Relaxed surfaces of NpSiGa2 (P4/mmm)

Miller indices refer to the conventional cell with roughly a = 4.1 Å, c = 4.3 Å. A slab's termination, or an adsorbate's site, needn't be the most stable one. Unless it was free, the lattice is the bulk crystal's, which may come from another functional.

A (111) slab (12 Ga, 6 Np and 6 Si atoms), relaxed in RPBE:
24
Lattice="6.0328 0 0 -0.5062 10.2967 0 0 0 20.1806" pbc="T T F"
Ga 1.588 0.781 7.566
Ga 3.006 3.539 7.553
Ga 4.351 5.93 7.566
Ga -0.263 8.687 7.553
Np -0.012 3.394 7.665
Np 2.751 8.543 7.665
Si 4.847 0.698 7.783
Si 1.577 5.846 7.783
Ga 0.253 1.639 10.09
Np 3.27 1.639 10.09
Ga 1.635 4.213 10.09
Si 4.651 4.213 10.09
Np 0 6.787 10.09
Ga 3.016 6.787 10.09
Si 1.382 9.361 10.09
Ga 4.398 9.361 10.09
Si 1.692 2.579 12.398
Si 4.455 7.727 12.398
Np 3.282 5.031 12.515
Np 0.012 10.18 12.515
Ga 4.951 2.496 12.614
Ga 0.263 4.887 12.628
Ga 1.682 7.644 12.614
Ga 3.027 10.035 12.628

A (111) slab with H added as an adsorbate (12 Ga, 1 H, 6 Np and 6 Si atoms), relaxed in RPBE with the first 16 atoms held:
25
Lattice="6.0328 0 0 -0.5062 10.2967 0 0 0 20.1806" pbc="T T F"
Ga 1.588 0.781 6.316
Ga 3.006 3.539 6.303
Ga 4.351 5.93 6.316
Ga -0.263 8.687 6.303
Np -0.012 3.394 6.415
Np 2.751 8.543 6.415
Si 4.847 0.698 6.533
Si 1.577 5.846 6.533
Ga 0.253 1.639 8.84
Np 3.27 1.639 8.84
Ga 1.635 4.213 8.84
Si 4.651 4.213 8.84
Np 0 6.787 8.84
Ga 3.016 6.787 8.84
Si 1.382 9.361 8.84
Ga 4.398 9.361 8.84
Si 4.49 7.793 11.15
Si 1.871 2.56 11.287
Np 3.316 5.085 11.263
Ga 1.711 7.702 11.313
Np 0.061 10.247 11.271
Ga 4.797 2.469 11.399
Ga 0.3 4.767 11.38
Ga 3.08 10.074 11.365
H 1.511 1.649 12.557

A (111) slab with H added as an adsorbate (12 Ga, 1 H, 6 Np and 6 Si atoms), relaxed in RPBE with the first 16 atoms held:
25
Lattice="6.0328 0 0 -0.5062 10.2967 0 0 0 20.1806" pbc="T T F"
Ga 1.588 0.781 6.316
Ga 3.006 3.539 6.303
Ga 4.351 5.93 6.316
Ga -0.263 8.687 6.303
Np -0.012 3.394 6.415
Np 2.751 8.543 6.415
Si 4.847 0.698 6.533
Si 1.577 5.846 6.533
Ga 0.253 1.639 8.84
Np 3.27 1.639 8.84
Ga 1.635 4.213 8.84
Si 4.651 4.213 8.84
Np 0 6.787 8.84
Ga 3.016 6.787 8.84
Si 1.382 9.361 8.84
Ga 4.398 9.361 8.84
Si 1.65 2.643 11.201
Si 4.503 7.725 11.154
Ga 4.952 2.394 11.278
Np 3.35 5.035 11.262
Np 0.045 10.187 11.257
Ga 0.374 5.046 11.436
Ga 1.697 7.629 11.404
Ga 3.056 10.004 11.406
H 5.164 4.739 12.576

A (111) slab with CO added as an adsorbate (1 C, 12 Ga, 6 Np, 1 O and 6 Si atoms), relaxed in RPBE with the first 16 atoms held:
26
Lattice="6.0328 0 0 -0.5062 10.2967 0 0 0 20.1806" pbc="T T F"
Ga 1.588 0.781 6.316
Ga 3.006 3.539 6.303
Ga 4.351 5.93 6.316
Ga -0.263 8.687 6.303
Np -0.012 3.394 6.415
Np 2.751 8.543 6.415
Si 4.847 0.698 6.533
Si 1.577 5.846 6.533
Ga 0.253 1.639 8.84
Np 3.27 1.639 8.84
Ga 1.635 4.213 8.84
Si 4.651 4.213 8.84
Np 0 6.787 8.84
Ga 3.016 6.787 8.84
Si 1.382 9.361 8.84
Ga 4.398 9.361 8.84
Si 1.661 2.563 11.139
Si 4.452 7.726 11.162
Ga 4.927 2.511 11.326
Ga 0.21 4.868 11.324
Np 3.197 5.066 11.326
Ga 1.678 7.669 11.349
Np -0.002 10.182 11.269
Ga 3.003 10.038 11.38
C 2.03 5.705 13.36
O 1.569 5.959 14.403

A (111) slab with CO added as an adsorbate (1 C, 12 Ga, 6 Np, 1 O and 6 Si atoms), relaxed in RPBE with the first 16 atoms held:
26
Lattice="6.0328 0 0 -0.5062 10.2967 0 0 0 20.1806" pbc="T T F"
Ga 1.588 0.781 6.316
Ga 3.006 3.539 6.303
Ga 4.351 5.93 6.316
Ga -0.263 8.687 6.303
Np -0.012 3.394 6.415
Np 2.751 8.543 6.415
Si 4.847 0.698 6.533
Si 1.577 5.846 6.533
Ga 0.253 1.639 8.84
Np 3.27 1.639 8.84
Ga 1.635 4.213 8.84
Si 4.651 4.213 8.84
Np 0 6.787 8.84
Ga 3.016 6.787 8.84
Si 1.382 9.361 8.84
Ga 4.398 9.361 8.84
Si 1.686 2.595 11.147
Si 4.466 7.73 11.155
Ga 4.961 2.484 11.329
Ga 0.276 4.883 11.324
Np 3.335 5.069 11.313
Ga 1.669 7.657 11.346
Np 0.023 10.186 11.263
Ga 3.035 10.024 11.394
C 4.522 5.912 13.234
O 4.995 6.289 14.235
